Relaxed structures from a DFT study of N on C's site at the Si core of the basal 90° Shockley partial in SiC (P63mc)

They can include metastable forms and reference structures, such as a clean host or a free molecule. Learned potentials proposed many of the starting structures, and made any amorphous part.

The defect in the dipole's cell (C447NSi448, net moment 1 μB), relaxed in r2SCAN:
896
Lattice="19.5527 -20.1928 -1.5565 17.7566 20.1928 1.5522 0 0 12.3107" pbc="T T T"
Si 8.972 -2.386 -0.185
C 8.889 -5.505 -0.063
C 17.573 -17.964 -0.014
Si 19.369 -17.338 -0.008
C 19.455 -15.447 -0.01
Si 15.945 -14.794 -0.011
Si 21.244 -14.823 -0.012
C 15.975 -12.904 -0.011
C 21.287 -12.919 -0.013
Si 14.211 -12.276 -0.011
Si 19.515 -12.287 -0.011
Si 24.854 -12.309 -0.02
C 14.206 -10.402 -0.012
C 19.522 -10.394 -0.011
C 24.866 -10.396 -0.014
Si 12.431 -9.791 -0.014
Si 17.744 -9.765 -0.011
Si 23.084 -9.755 -0.012
Si 28.433 -9.762 -0.016
C 12.412 -7.917 -0.019
C 17.721 -7.872 -0.01
C 23.076 -7.843 -0.01
C 28.442 -7.83 -0.009
Si 8.883 -7.354 -0.035
Si 14.171 -7.283 -0.012
Si 19.49 -7.24 -0.009
Si 24.857 -7.198 -0.009
Si 30.234 -7.208 -0.018
C 14.129 -5.406 -0.009
C 19.436 -5.35 -0.008
C 24.83 -5.285 -0.003
C 30.26 -5.287 -0.021
Si 10.644 -4.887 -0.019
Si 5.408 -4.812 -0.021
Si 15.874 -4.748 -0.006
Si 21.201 -4.706 -0.009
Si 32.081 -4.692 -0.014
Si 26.617 -4.62 0.028
C 10.651 -3.056 -0.009
C 5.487 -2.925 -0.019
C 15.773 -2.857 0.001
C 21.086 -2.81 -0.011
C 32.162 -2.786 -0.02
Si 13.987 -2.254 0.003
Si 3.787 -2.236 0.01
Si 19.265 -2.197 -0.005
Si 24.641 -2.115 0.012
Si 30.378 -2.113 -0.037
C 13.783 -0.366 0.027
C 19.056 -0.312 -0.002
C 35.998 -0.303 -0.003
C 26.566 -2.686 0.089
C 4.05 -0.344 0.071
Si 5.928 0.245 0.123
Si 11.989 0.229 0.071
Si 27.178 0.532 0.371
Si 9.403 0.205 1.201
C 8.07 -3.028 1.362
Si 25.084 0.529 1.409
C 8.966 2.096 1.413
C 20.228 -17.978 1.533
Si 22.036 -17.361 1.535
C 22.119 -15.464 1.529
C 16.806 -15.433 1.527
Si 18.586 -14.809 1.527
Si 23.919 -14.85 1.522
C 13.33 -12.885 1.528
C 18.627 -12.911 1.527
C 23.956 -12.937 1.521
Si 16.861 -12.281 1.527
Si 22.181 -12.294 1.525
C 11.551 -10.412 1.526
C 16.861 -10.397 1.527
C 22.192 -10.392 1.527
C 27.54 -10.407 1.522
Si 9.774 -9.809 1.524
Si 15.086 -9.777 1.527
Si 20.409 -9.761 1.528
Si 25.76 -9.754 1.525
C 9.765 -7.944 1.511
C 15.063 -7.893 1.526
C 20.392 -7.86 1.529
C 25.763 -7.83 1.529
Si 11.53 -7.326 1.526
Si 16.824 -7.256 1.529
Si 22.167 -7.225 1.529
Si 27.548 -7.189 1.534
C 6.256 -5.456 1.515
C 11.508 -5.464 1.529
C 16.772 -5.37 1.532
C 22.119 -5.329 1.531
C 27.558 -5.264 1.546
Si 8.029 -4.877 1.457
Si 13.241 -4.787 1.529
Si 18.526 -4.725 1.532
Si 23.891 -4.676 1.533
Si 29.384 -4.66 1.531
C 2.885 -2.87 1.541
C 13.166 -2.896 1.541
C 18.412 -2.832 1.534
C 23.776 -2.781 1.536
C 29.456 -2.748 1.533
Si 6.37 -2.357 1.526
Si 11.394 -2.311 1.526
Si 16.609 -2.216 1.541
Si 21.937 -2.174 1.533
Si 33.115 -2.176 1.519
C 21.694 -0.292 1.531
C 33.333 -0.284 1.508
Si 19.893 0.329 1.54
Si 35.155 0.343 1.527
Si 29.92 0.404 1.512
C 14.382 2.178 1.55
C 19.725 2.221 1.542
Si 5.178 2.798 1.543
Si 10.75 2.758 1.515
Si 16.153 2.822 1.545
Si 21.469 2.866 1.54
Si 31.864 2.898 1.537
C 5.248 4.699 1.535
C 10.687 4.661 1.53
C 16.068 4.713 1.542
C 21.397 4.75 1.545
C 31.925 4.778 1.544
Si 7.055 5.308 1.508
Si 12.469 5.316 1.539
Si 17.838 5.355 1.542
Si 28.43 5.454 1.548
C 7.079 7.231 1.526
C 12.444 7.227 1.54
C 17.799 7.251 1.543
C 23.12 7.282 1.547
C 28.43 7.318 1.543
Si 10.655 7.854 1.537
Si 16.013 7.87 1.543
Si 21.343 7.887 1.544
Si 26.654 7.913 1.548
C 10.658 9.773 1.541
C 16.007 9.766 1.543
C 21.33 9.765 1.542
C 26.645 9.774 1.538
Si 14.229 10.403 1.544
Si 19.559 10.396 1.543
Si 24.869 10.382 1.54
C 24.866 12.25 1.535
C 14.25 12.311 1.547
C 19.572 12.287 1.544
Si 16.04 12.93 1.546
Si 21.347 12.899 1.542
C 16.094 14.825 1.549
C 21.388 14.781 1.543
Si 17.891 15.451 1.549
Si 27.65 -2.098 1.605
C 11.153 -0.421 1.592
C 1.338 -0.315 1.551
C 16.391 -0.33 1.558
Si 3.147 0.306 1.568
Si 14.569 0.285 1.583
C 3.35 2.195 1.551
C 30.093 2.271 1.57
C 24.915 2.381 1.551
Si 26.665 2.989 1.602
C 26.669 4.842 1.575
Si 23.149 5.403 1.551
C 18 17.347 1.555
Si 16.253 17.996 1.551
C 28.179 -0.247 1.744
C 6.742 -0.522 1.758
C 8.275 -0.526 2.471
Si 8.806 -2.357 2.905
Si 8.883 -7.341 3.045
C 8.878 -5.48 3.02
Si 10.617 -4.832 3.049
Si 24.678 -2.119 3.045
C 24.411 -0.237 3.005
N 30.821 -0.234 3.01
Si 32.574 0.377 3.048
Si 7.939 2.72 2.972
C 7.954 4.643 3.026
C 17.57 -17.963 3.065
Si 19.364 -17.339 3.068
C 19.453 -15.446 3.067
Si 15.953 -14.784 3.067
Si 21.242 -14.821 3.066
C 15.981 -12.898 3.067
C 21.286 -12.918 3.064
Si 14.213 -12.278 3.069
Si 19.514 -12.287 3.066
Si 24.856 -12.311 3.058
C 14.208 -10.405 3.067
C 19.521 -10.394 3.067
C 24.868 -10.397 3.064
Si 12.434 -9.796 3.064
Si 17.743 -9.766 3.067
Si 23.085 -9.755 3.066
Si 28.432 -9.761 3.064
C 12.418 -7.928 3.059
C 17.72 -7.873 3.068
C 23.077 -7.843 3.068
C 28.442 -7.829 3.073
Si 14.173 -7.284 3.063
Si 19.489 -7.241 3.068
Si 24.858 -7.199 3.068
Si 30.234 -7.209 3.075
C 14.132 -5.406 3.064
C 19.434 -5.351 3.071
C 24.832 -5.287 3.069
C 30.261 -5.286 3.082
Si 5.408 -4.817 3.064
Si 15.873 -4.746 3.071
Si 21.199 -4.707 3.07
Si 32.082 -4.695 3.073
Si 26.62 -4.621 3.075
C 5.493 -2.94 3.072
C 10.573 -2.937 3.056
C 15.77 -2.853 3.078
C 21.08 -2.815 3.071
C 32.166 -2.777 3.077
C 26.571 -2.686 3.078
Si 3.782 -2.246 3.08
Si 13.978 -2.247 3.085
Si 19.262 -2.198 3.074
Si 30.4 -2.144 3.069
C 13.698 -0.365 3.14
C 3.968 -0.349 3.11
C 19.046 -0.314 3.073
C 35.991 -0.3 3.075
Si 5.762 0.242 3.145
Si 0.5 0.326 3.094
Si 17.246 0.312 3.086
Si 22.553 0.361 3.051
C 6.066 2.132 3.067
C 11.661 2.12 3.086
C 17.07 2.205 3.082
C 22.356 2.247 3.081
C 32.699 2.25 3.076
C 27.53 2.37 3.15
Si 13.452 2.783 3.089
Si 18.825 2.844 3.079
Si 24.072 2.929 3.1
Si 34.489 2.874 3.078
Si 29.277 2.996 3.093
C 13.377 4.682 3.08
C 18.742 4.731 3.081
C 24.033 4.799 3.1
C 29.305 4.844 3.083
Si 9.758 5.279 3.064
Si 15.157 5.335 3.082
Si 20.501 5.374 3.082
Si 25.785 5.442 3.107
Si 31.075 5.435 3.082
C 9.759 7.209 3.075
C 15.122 7.239 3.082
C 20.464 7.263 3.082
C 25.772 7.309 3.091
Si 7.978 7.863 3.069
Si 13.333 7.86 3.081
Si 18.684 7.878 3.082
Si 23.996 7.903 3.086
Si 29.314 7.917 3.082
C 13.332 9.768 3.083
C 18.672 9.766 3.082
C 23.985 9.769 3.08
Si 11.553 10.418 3.081
Si 16.899 10.399 3.082
Si 22.212 10.39 3.081
C 11.568 12.345 3.084
C 16.918 12.298 3.084
C 22.217 12.27 3.08
Si 18.7 12.919 3.084
Si 23.991 12.868 3.073
Si 13.366 12.952 3.084
C 18.752 14.809 3.086
C 13.409 14.857 3.087
Si 20.538 15.429 3.084
Si 15.222 15.467 3.087
C 15.321 17.367 3.089
Si 18.908 17.983 3.094
Si 11.819 0.22 3.187
Si 27.877 0.561 3.435
Si 8.336 0.214 4.293
C 8.055 -3.007 4.495
Si 29.956 0.536 4.48
C 8.794 2.082 4.503
C 20.226 -17.976 4.606
Si 22.034 -17.356 4.611
C 22.119 -15.462 4.603
C 16.806 -15.433 4.606
Si 18.587 -14.808 4.608
Si 23.918 -14.849 4.596
C 13.327 -12.892 4.607
C 18.627 -12.911 4.606
C 23.956 -12.936 4.597
Si 16.861 -12.281 4.607
Si 22.18 -12.294 4.602
C 11.551 -10.413 4.603
C 16.861 -10.396 4.606
C 22.192 -10.392 4.604
C 27.539 -10.408 4.599
Si 9.775 -9.81 4.599
Si 15.086 -9.775 4.605
Si 20.41 -9.76 4.605
Si 25.761 -9.753 4.603
C 9.766 -7.947 4.584
C 15.062 -7.891 4.604
C 20.393 -7.858 4.607
C 25.762 -7.827 4.607
Si 11.529 -7.323 4.589
Si 16.824 -7.256 4.606
Si 22.17 -7.222 4.607
Si 27.545 -7.179 4.613
C 6.256 -5.462 4.597
C 11.507 -5.459 4.582
C 16.771 -5.37 4.609
C 22.125 -5.324 4.608
C 27.536 -5.24 4.624
Si 8.02 -4.868 4.556
Si 13.247 -4.798 4.603
Si 18.525 -4.726 4.61
Si 23.902 -4.669 4.607
Si 29.339 -4.613 4.607
C 2.887 -2.865 4.62
C 13.181 -2.918 4.613
C 18.411 -2.833 4.613
C 23.809 -2.766 4.599
C 29.342 -2.611 4.599
Si 11.413 -2.364 4.626
Si 6.374 -2.298 4.608
Si 16.61 -2.216 4.617
Si 21.948 -2.172 4.603
Si 33.124 -2.174 4.615
C 1.354 -0.316 4.64
C 16.405 -0.33 4.624
C 21.694 -0.292 4.581
C 33.331 -0.281 4.597
Si 14.594 0.287 4.64
Si 19.891 0.328 4.602
Si 35.153 0.345 4.614
Si 25.119 0.391 4.601
C 3.364 2.19 4.634
C 14.397 2.181 4.623
C 19.721 2.221 4.617
C 24.959 2.286 4.633
C 30.149 2.371 4.613
Si 10.681 2.685 4.598
Si 5.199 2.784 4.628
Si 16.161 2.825 4.621
Si 21.463 2.866 4.617
Si 31.897 2.94 4.624
C 10.654 4.62 4.61
C 5.255 4.689 4.615
C 16.072 4.715 4.62
C 21.395 4.751 4.621
C 26.666 4.831 4.649
C 31.942 4.806 4.619
Si 7.062 5.294 4.588
Si 12.451 5.296 4.616
Si 17.841 5.357 4.62
Si 23.142 5.416 4.627
Si 28.43 5.445 4.632
C 7.082 7.223 4.604
C 12.436 7.216 4.618
C 17.8 7.252 4.621
C 23.116 7.289 4.624
C 28.43 7.312 4.623
Si 10.653 7.854 4.614
Si 16.014 7.871 4.62
Si 21.341 7.89 4.622
Si 26.654 7.912 4.626
C 10.658 9.774 4.618
C 16.007 9.766 4.621
C 21.328 9.767 4.62
C 26.645 9.772 4.616
Si 14.23 10.405 4.62
Si 19.558 10.397 4.621
Si 24.87 10.384 4.617
C 14.251 12.314 4.622
C 19.571 12.287 4.622
C 24.867 12.254 4.612
Si 16.041 12.931 4.623
Si 21.347 12.898 4.62
C 16.094 14.827 4.625
C 21.387 14.779 4.621
Si 17.891 15.453 4.626
C 17.998 17.351 4.632
Si 16.25 17.998 4.629
Si 27.373 -2.059 4.672
C 6.59 -0.402 4.688
Si 3.175 0.301 4.666
Si 26.67 2.972 4.676
C 11.023 -0.534 4.836
C 26.904 -0.227 4.796
C 9.481 -0.554 5.512
Si 8.972 -2.386 5.97
C 17.577 -17.964 6.141
Si 19.369 -17.338 6.147
C 19.456 -15.447 6.145
Si 15.944 -14.794 6.145
Si 21.244 -14.823 6.144
C 15.975 -12.904 6.144
C 21.287 -12.919 6.142
Si 14.21 -12.276 6.144
Si 19.516 -12.287 6.144
Si 24.854 -12.309 6.135
C 14.206 -10.402 6.143
C 19.522 -10.394 6.144
C 24.866 -10.396 6.141
Si 12.431 -9.792 6.142
Si 17.744 -9.765 6.144
Si 23.084 -9.755 6.143
Si 28.433 -9.761 6.139
C 12.412 -7.918 6.137
C 17.721 -7.872 6.145
C 23.076 -7.843 6.146
C 28.442 -7.83 6.146
Si 8.883 -7.354 6.12
Si 14.171 -7.283 6.143
Si 19.49 -7.24 6.146
Si 24.857 -7.198 6.147
Si 30.233 -7.207 6.138
C 8.889 -5.505 6.092
C 14.129 -5.406 6.147
C 19.436 -5.35 6.148
C 30.26 -5.286 6.133
Si 10.644 -4.887 6.136
Si 5.408 -4.812 6.134
Si 15.874 -4.748 6.149
Si 21.201 -4.706 6.147
Si 32.081 -4.691 6.145
C 10.651 -3.056 6.146
C 5.487 -2.925 6.136
C 21.086 -2.81 6.145
C 32.161 -2.784 6.14
Si 30.378 -2.111 6.132
C 24.237 -0.261 6.103
C 35.999 -0.303 6.145
C 30.642 -0.22 6.061
Si 22.491 0.351 6.129
Si 32.498 0.381 6.132
C 11.688 2.122 6.142
Si 7.949 2.723 6.09
C 7.957 4.646 6.125
Si 9.758 5.283 6.144
Si 7.978 7.863 6.146
C 24.83 -5.284 6.152
Si 26.617 -4.618 6.186
C 15.773 -2.857 6.156
C 26.566 -2.683 6.244
Si 13.987 -2.254 6.158
Si 3.787 -2.236 6.165
Si 19.265 -2.197 6.15
Si 24.64 -2.115 6.168
C 13.783 -0.366 6.183
C 4.05 -0.344 6.226
C 19.056 -0.312 6.153
Si 11.989 0.229 6.226
Si 0.492 0.328 6.164
Si 17.241 0.311 6.166
C 6.096 2.142 6.183
C 17.068 2.204 6.162
C 22.347 2.246 6.152
C 32.699 2.257 6.156
C 27.518 2.352 6.227
Si 13.464 2.795 6.153
Si 18.825 2.841 6.159
Si 24.066 2.934 6.155
Si 29.273 2.943 6.179
Si 34.483 2.87 6.158
C 13.382 4.689 6.155
C 18.742 4.729 6.159
C 24.03 4.802 6.159
C 29.298 4.813 6.166
Si 15.16 5.339 6.156
Si 20.502 5.373 6.161
Si 25.786 5.441 6.181
Si 31.068 5.422 6.161
C 9.76 7.212 6.152
C 15.124 7.241 6.158
C 20.464 7.262 6.161
C 25.772 7.308 6.167
Si 13.334 7.859 6.155
Si 18.684 7.878 6.16
Si 23.996 7.902 6.163
Si 29.315 7.918 6.16
C 13.334 9.766 6.157
C 18.672 9.765 6.16
C 23.985 9.769 6.157
Si 11.555 10.414 6.158
Si 16.899 10.399 6.16
Si 22.212 10.39 6.158
C 11.574 12.334 6.162
C 16.918 12.299 6.161
C 22.217 12.269 6.157
Si 13.368 12.95 6.162
Si 18.7 12.919 6.161
Si 23.991 12.865 6.153
C 18.752 14.81 6.163
C 13.414 14.855 6.164
Si 20.538 15.431 6.163
Si 15.224 15.467 6.165
C 15.327 17.367 6.167
Si 18.91 17.983 6.174
Si 5.928 0.245 6.278
Si 27.169 0.538 6.53
Si 9.403 0.205 7.357
C 8.069 -3.028 7.517
Si 8.028 -4.877 7.612
Si 25.079 0.533 7.561
C 8.966 2.096 7.568
C 20.229 -17.979 7.688
Si 22.036 -17.361 7.69
C 22.12 -15.464 7.684
C 16.808 -15.431 7.682
Si 18.587 -14.808 7.682
Si 23.919 -14.85 7.677
C 13.33 -12.884 7.684
C 18.628 -12.911 7.682
C 23.956 -12.937 7.676
Si 16.861 -12.281 7.682
Si 22.181 -12.294 7.681
C 11.55 -10.413 7.682
C 16.861 -10.397 7.682
C 22.192 -10.392 7.682
C 27.54 -10.408 7.677
Si 9.774 -9.809 7.679
Si 15.086 -9.777 7.682
Si 20.409 -9.761 7.683
Si 25.76 -9.754 7.68
C 9.765 -7.944 7.667
C 15.063 -7.893 7.681
C 20.392 -7.86 7.685
C 25.762 -7.831 7.684
Si 11.53 -7.326 7.681
Si 16.824 -7.256 7.684
Si 22.167 -7.225 7.685
Si 27.548 -7.189 7.689
C 6.256 -5.456 7.671
C 11.508 -5.465 7.684
C 16.772 -5.37 7.687
C 22.119 -5.329 7.686
C 27.556 -5.267 7.701
Si 13.241 -4.787 7.685
Si 18.526 -4.725 7.687
Si 23.891 -4.676 7.689
Si 29.382 -4.657 7.688
C 2.885 -2.87 7.696
C 13.166 -2.896 7.697
C 18.412 -2.832 7.69
C 23.776 -2.781 7.691
C 29.452 -2.759 7.686
Si 6.37 -2.357 7.681
Si 11.394 -2.311 7.681
Si 16.609 -2.216 7.697
Si 21.938 -2.174 7.688
Si 33.118 -2.174 7.684
C 11.153 -0.421 7.747
C 1.337 -0.315 7.704
C 16.392 -0.33 7.714
C 21.695 -0.292 7.686
C 33.358 -0.283 7.654
Si 3.147 0.306 7.722
Si 14.569 0.285 7.738
Si 19.894 0.329 7.696
Si 35.159 0.341 7.679
Si 29.927 0.399 7.679
C 3.35 2.195 7.706
C 14.382 2.178 7.705
C 19.726 2.221 7.697
C 30.087 2.286 7.712
C 24.913 2.384 7.706
Si 5.178 2.797 7.699
Si 10.75 2.758 7.67
Si 16.153 2.822 7.701
Si 21.469 2.865 7.695
Si 31.861 2.896 7.699
C 5.248 4.699 7.691
C 10.687 4.661 7.686
C 16.068 4.713 7.698
C 21.398 4.75 7.7
C 26.668 4.844 7.729
C 31.925 4.78 7.699
Si 7.055 5.308 7.664
Si 12.469 5.316 7.694
Si 17.838 5.355 7.698
Si 23.149 5.404 7.707
Si 28.43 5.452 7.703
C 7.079 7.231 7.682
C 12.444 7.227 7.696
C 17.799 7.251 7.698
C 23.12 7.282 7.703
C 28.43 7.317 7.698
Si 10.655 7.854 7.693
Si 16.013 7.87 7.698
Si 21.343 7.887 7.7
Si 26.654 7.913 7.704
C 10.658 9.773 7.696
C 16.007 9.766 7.699
C 21.33 9.765 7.698
C 26.645 9.774 7.694
Si 14.229 10.403 7.698
Si 19.559 10.396 7.698
Si 24.869 10.382 7.695
C 24.866 12.249 7.69
C 14.25 12.311 7.7
C 19.572 12.287 7.699
Si 16.04 12.93 7.701
Si 21.348 12.899 7.697
C 16.094 14.825 7.703
C 21.388 14.781 7.698
Si 17.891 15.451 7.704
C 18 17.347 7.709
Si 16.253 17.996 7.708
Si 27.657 -2.092 7.762
Si 26.665 2.99 7.759
C 6.742 -0.522 7.914
C 28.159 -0.241 7.891
C 8.274 -0.526 8.627
Si 8.806 -2.357 9.06
Si 7.939 2.72 9.127
C 17.573 -17.963 9.22
Si 19.365 -17.339 9.223
C 19.453 -15.446 9.222
Si 15.953 -14.783 9.222
Si 21.242 -14.821 9.222
C 15.981 -12.897 9.223
C 21.286 -12.918 9.22
Si 14.213 -12.278 9.224
Si 19.515 -12.287 9.222
Si 24.856 -12.311 9.213
C 14.208 -10.405 9.222
C 19.521 -10.394 9.222
C 24.868 -10.398 9.219
Si 12.434 -9.796 9.22
Si 17.743 -9.766 9.222
Si 23.085 -9.756 9.221
Si 28.432 -9.761 9.219
C 12.418 -7.928 9.215
C 17.72 -7.873 9.223
C 23.077 -7.844 9.223
C 28.442 -7.831 9.228
Si 8.883 -7.341 9.201
Si 14.173 -7.284 9.219
Si 19.489 -7.241 9.224
Si 24.858 -7.199 9.223
Si 30.233 -7.207 9.23
C 8.878 -5.48 9.175
C 14.132 -5.407 9.22
C 19.435 -5.351 9.226
C 24.832 -5.288 9.224
C 30.262 -5.29 9.238
Si 5.408 -4.817 9.22
Si 10.617 -4.832 9.204
Si 15.873 -4.746 9.226
Si 21.199 -4.707 9.225
Si 32.087 -4.699 9.228
Si 26.62 -4.622 9.23
C 5.493 -2.94 9.228
C 10.573 -2.937 9.211
C 15.77 -2.853 9.233
C 21.08 -2.815 9.226
C 32.18 -2.804 9.232
C 26.572 -2.689 9.233
Si 3.782 -2.246 9.235
Si 13.978 -2.248 9.241
Si 19.263 -2.198 9.23
Si 24.682 -2.119 9.2
Si 30.412 -2.113 9.223
C 19.047 -0.314 9.228
C 30.821 -0.252 9.168
C 35.995 -0.301 9.23
C 24.412 -0.237 9.158
Si 0.5 0.326 9.249
Si 17.247 0.312 9.241
Si 22.554 0.361 9.206
Si 32.563 0.365 9.205
C 6.065 2.132 9.222
C 11.661 2.12 9.241
C 17.071 2.205 9.237
C 22.356 2.247 9.237
C 32.71 2.255 9.231
Si 13.452 2.783 9.245
Si 18.825 2.844 9.234
Si 34.487 2.875 9.232
Si 29.279 2.994 9.248
C 7.954 4.643 9.181
C 13.377 4.682 9.236
C 18.742 4.731 9.236
C 29.305 4.846 9.239
Si 9.757 5.279 9.22
Si 15.157 5.335 9.237
Si 20.502 5.374 9.238
Si 31.075 5.435 9.238
C 9.759 7.209 9.23
C 15.122 7.239 9.237
C 20.464 7.262 9.238
C 25.773 7.308 9.247
Si 7.978 7.863 9.224
Si 13.333 7.86 9.236
Si 18.684 7.878 9.237
Si 23.996 7.902 9.241
Si 29.314 7.916 9.238
C 13.332 9.768 9.237
C 18.672 9.766 9.237
C 23.985 9.769 9.235
Si 11.553 10.419 9.236
Si 16.899 10.399 9.237
Si 22.212 10.39 9.236
C 11.568 12.344 9.239
C 16.918 12.298 9.239
C 22.217 12.27 9.235
Si 18.7 12.919 9.239
Si 23.991 12.868 9.229
Si 13.366 12.95 9.239
C 18.752 14.808 9.241
C 13.411 14.85 9.24
Si 20.538 15.429 9.239
Si 15.222 15.466 9.242
C 15.326 17.364 9.243
Si 18.908 17.982 9.249
C 13.698 -0.365 9.295
C 3.967 -0.349 9.265
Si 5.761 0.242 9.301
Si 11.819 0.22 9.342
C 27.528 2.373 9.304
Si 24.073 2.929 9.257
C 24.033 4.8 9.256
Si 25.786 5.442 9.263
Si 27.878 0.562 9.599
Si 8.336 0.214 10.449
Si 29.967 0.537 10.627
C 9.766 -7.946 10.739
Si 11.529 -7.323 10.745
C 11.507 -5.459 10.737
Si 8.02 -4.868 10.711
C 8.055 -3.007 10.651
C 21.695 -0.292 10.737
C 8.794 2.082 10.658
Si 7.062 5.294 10.743
C 20.226 -17.976 10.763
Si 22.034 -17.356 10.767
C 22.119 -15.462 10.759
C 16.807 -15.433 10.761
Si 18.587 -14.808 10.762
Si 23.918 -14.849 10.752
C 13.327 -12.892 10.763
C 18.627 -12.911 10.761
C 23.956 -12.936 10.752
Si 16.861 -12.28 10.762
Si 22.18 -12.294 10.758
C 11.551 -10.413 10.759
C 16.861 -10.396 10.762
C 22.192 -10.392 10.76
C 27.539 -10.409 10.755
Si 9.775 -9.81 10.754
Si 15.086 -9.775 10.76
Si 20.41 -9.76 10.761
Si 25.76 -9.754 10.758
C 15.062 -7.891 10.76
C 20.393 -7.858 10.762
C 25.761 -7.829 10.763
Si 16.824 -7.256 10.762
Si 22.17 -7.222 10.762
Si 27.544 -7.18 10.767
C 6.256 -5.463 10.752
C 16.771 -5.37 10.764
C 22.126 -5.324 10.764
C 27.535 -5.245 10.779
Si 13.247 -4.798 10.759
Si 18.525 -4.726 10.765
Si 23.903 -4.668 10.762
Si 29.337 -4.609 10.762
C 2.887 -2.865 10.776
C 13.181 -2.918 10.768
C 18.411 -2.833 10.768
C 23.81 -2.765 10.755
C 29.337 -2.633 10.76
Si 11.413 -2.364 10.781
Si 6.374 -2.298 10.764
Si 16.61 -2.216 10.772
Si 21.949 -2.172 10.758
Si 33.128 -2.174 10.76
Si 27.38 -2.065 10.826
C 6.59 -0.402 10.843
C 1.352 -0.316 10.797
C 16.405 -0.33 10.779
C 33.356 -0.283 10.761
Si 3.174 0.301 10.822
Si 14.594 0.287 10.796
Si 19.892 0.328 10.758
Si 35.157 0.343 10.772
Si 25.119 0.388 10.756
C 3.364 2.19 10.79
C 14.397 2.181 10.778
C 19.721 2.221 10.772
C 24.96 2.284 10.789
C 30.145 2.384 10.778
Si 10.681 2.685 10.754
Si 5.198 2.784 10.784
Si 16.161 2.825 10.776
Si 21.463 2.865 10.773
Si 31.895 2.938 10.772
Si 26.671 2.971 10.83
C 10.654 4.62 10.765
C 5.255 4.689 10.771
C 16.072 4.715 10.775
C 21.395 4.751 10.776
C 26.667 4.83 10.806
C 31.943 4.808 10.774
Si 12.451 5.296 10.771
Si 17.841 5.357 10.775
Si 23.143 5.415 10.783
Si 28.431 5.442 10.788
C 7.082 7.223 10.759
C 12.436 7.216 10.773
C 17.8 7.252 10.776
C 23.117 7.289 10.78
C 28.43 7.311 10.78
Si 10.653 7.854 10.769
Si 16.014 7.87 10.775
Si 21.341 7.89 10.777
Si 26.655 7.911 10.782
C 10.658 9.774 10.773
C 16.007 9.766 10.776
C 21.328 9.767 10.775
C 26.645 9.772 10.772
Si 14.23 10.404 10.776
Si 19.558 10.397 10.776
Si 24.87 10.383 10.772
C 14.251 12.312 10.777
C 19.571 12.287 10.777
C 24.867 12.254 10.767
Si 16.04 12.93 10.778
Si 21.346 12.898 10.775
C 16.094 14.825 10.78
C 21.387 14.779 10.776
Si 17.891 15.452 10.781
C 18 17.35 10.787
Si 16.252 17.997 10.784
C 11.023 -0.534 10.991
C 26.896 -0.235 10.955
C 9.48 -0.554 11.668
Si 7.949 2.723 12.245
C 24.239 -0.259 12.262
C 30.648 -0.222 12.25
Si 0.492 0.328 12.323
Si 17.241 0.311 12.321
Si 22.491 0.352 12.286
Si 32.499 0.38 12.274
C 6.096 2.142 12.339
C 11.688 2.122 12.297
C 17.068 2.204 12.318
C 22.347 2.246 12.308
C 32.699 2.256 12.31
Si 13.464 2.795 12.308
Si 18.825 2.841 12.314
Si 24.067 2.933 12.31
Si 29.274 2.941 12.331
Si 34.483 2.87 12.31
C 7.957 4.646 12.281
C 13.382 4.689 12.311
C 18.742 4.729 12.315
C 24.031 4.801 12.315
C 29.299 4.811 12.328
Si 9.758 5.283 12.3
Si 15.16 5.339 12.312
Si 20.502 5.373 12.316
Si 25.786 5.441 12.337
Si 31.069 5.422 12.315
C 9.76 7.212 12.307
C 15.124 7.241 12.313
C 20.464 7.262 12.316
C 25.772 7.307 12.323
Si 7.978 7.863 12.302
Si 13.334 7.859 12.311
Si 18.684 7.878 12.315
Si 23.996 7.902 12.318
Si 29.315 7.917 12.316
C 13.334 9.766 12.313
C 18.672 9.765 12.315
C 23.985 9.769 12.312
Si 11.555 10.414 12.313
Si 16.899 10.399 12.315
Si 22.212 10.39 12.314
C 11.574 12.333 12.317
C 16.918 12.298 12.317
C 22.217 12.269 12.313
Si 13.369 12.947 12.318
Si 18.7 12.919 12.316
Si 23.991 12.865 12.308
C 13.416 14.847 12.321
C 18.752 14.809 12.319
Si 20.538 15.431 12.318
Si 15.224 15.466 12.32
C 15.332 17.364 12.323
Si 18.91 17.982 12.33
C 27.52 2.348 12.385
